Relaxed structures: Ge/Si0.28125Ge0.71875 on Si0.03Ge0.97(001)

Each layer is strained to the substrate's lattice, and an alloy is one quasirandom cell.

Bulk Ge, strained in its (001) plane (Ge), relaxed in r2SCAN+rVV10:
{"group": "I4_1/amd", "origin": 2, "cell": {"a": 3.991, "c": 5.656}, "sites": [["Ge", "4a", 0, 0.25, 0.875]]}

Bulk Si0.28125Ge0.71875, strained in its (001) plane (23 Ge and 9 Si atoms), relaxed in r2SCAN+rVV10:
32
Lattice="7.9818 0 0 0 7.9818 0 0 0 11.0752" pbc="T T T"
Ge 0.01 4.014 0.67
Si 3.982 4.018 0.678
Si 0.003 7.96 0.72
Ge 3.987 7.955 0.726
Ge 5.965 4.004 2.048
Si 1.967 0.013 2.071
Ge 2.018 3.974 2.071
Si 6.015 7.971 2.05
Si 1.994 1.968 3.416
Ge 5.987 1.965 3.421
Ge 1.968 6.013 3.449
Ge 6.014 6.019 3.455
Ge 0.03 1.986 4.811
Ge 3.96 1.977 4.811
Si 0.005 5.994 4.833
Ge 3.986 6.003 4.833
Ge 0.005 4.018 6.194
Ge 3.986 3.991 6.216
Ge 0.031 7.953 6.231
Ge 3.96 7.98 6.254
Ge 1.986 4.004 7.625
Ge 5.995 4.001 7.619
Si 1.995 7.969 7.627
Ge 5.986 7.972 7.622
Ge 1.991 1.966 8.986
Ge 5.991 1.992 9.009
Ge 1.996 6.018 9.04
Ge 5.986 5.991 9.063
Ge 0.004 1.958 10.41
Ge 3.986 2.012 10.409
Si 0.008 6.022 10.417
Si 3.982 5.974 10.417

A superlattice of the two layers (81 Ge and 15 Si atoms), relaxed in r2SCAN:
96
Lattice="7.9818 0 0 0 7.9818 0 0 0 33.5797" pbc="T T T"
Ge 3.987 0.008 0.721
Ge 0.005 4.01 0.673
Ge 3.986 3.981 0.686
Ge 0.004 7.961 0.682
Ge 5.996 0.004 2.111
Ge 1.992 3.993 2.106
Ge 5.99 3.986 2.095
Ge 1.986 7.979 2.12
Ge 1.988 1.999 3.525
Ge 5.994 1.999 3.524
Ge 1.995 5.983 3.53
Ge 5.987 5.982 3.517
Ge 0 1.999 4.948
Ge 3.991 1.997 4.934
Ge 3.994 5.985 4.939
Ge 7.979 5.983 4.942
Ge 3.992 0.001 6.354
Ge 3.992 3.99 6.356
Ge 7.981 3.992 6.362
Ge 7.981 7.981 6.358
Ge 1.997 0 7.773
Ge 5.985 0.001 7.775
Ge 1.996 3.991 7.774
Ge 5.986 3.991 7.775
Ge 1.995 1.997 9.191
Ge 5.986 1.997 9.192
Ge 1.996 5.986 9.191
Ge 5.985 5.986 9.191
Ge -0.001 1.995 10.609
Ge 3.991 2 10.609
Ge 0 5.987 10.608
Ge 3.991 5.983 10.607
Ge -0.001 0 12.028
Ge 3.991 0 12.015
Ge 3.991 3.993 12.034
Ge 7.981 3.992 12.025
Ge 2.003 0.001 13.434
Ge 1.99 3.991 13.446
Ge 5.991 3.994 13.45
Ge 5.978 7.98 13.437
Ge 1.999 1.99 14.857
Ge 5.983 1.989 14.854
Ge 1.996 5.993 14.854
Ge 5.986 5.994 14.865
Ge 3.992 2.014 16.28
Ge 7.98 1.959 16.266
Ge 0.006 6.024 16.278
Ge 3.984 5.968 16.28
Ge 0.003 3.985 17.636
Si 3.988 3.991 17.649
Si 0.004 0.007 17.68
Ge 3.987 0 17.692
Si 1.964 0.024 19.032
Ge 2.018 3.965 19.031
Ge 5.965 3.994 19.02
Si 6.017 7.98 19.01
Si 1.994 1.967 20.388
Ge 5.988 1.961 20.396
Ge 1.966 6.014 20.401
Ge 6.016 6.022 20.412
Ge 0.032 1.985 21.782
Ge 3.959 1.975 21.781
Si 0.006 5.995 21.793
Ge 3.985 6.003 21.791
Ge 0.005 4.021 23.159
Ge 3.986 3.993 23.181
Ge 0.033 7.95 23.198
Ge 3.958 7.977 23.221
Ge 1.987 4.007 24.593
Ge 5.995 4.003 24.586
Si 1.995 7.967 24.596
Ge 5.986 7.97 24.589
Ge 1.991 1.964 25.953
Ge 5.991 1.992 25.977
Ge 1.996 6.019 26.011
Ge 5.986 5.991 26.034
Ge 0.005 1.957 27.38
Ge 3.986 2.011 27.379
Si 0.009 6.024 27.386
Si 3.981 5.974 27.387
Ge 0.013 4.016 28.713
Si 3.98 4.02 28.72
Si 0.004 7.957 28.766
Ge 3.987 7.953 28.774
Si 1.966 0.011 30.119
Ge 2.02 3.977 30.119
Ge 5.964 4.006 30.084
Si 6.016 7.968 30.096
Si 1.995 1.966 31.459
Ge 5.987 1.969 31.454
Ge 1.968 6.015 31.506
Ge 6.015 6.014 31.502
Ge 0.027 1.992 32.847
Ge 3.963 1.977 32.849
Si 0.001 5.988 32.887
Ge 3.991 6.002 32.89
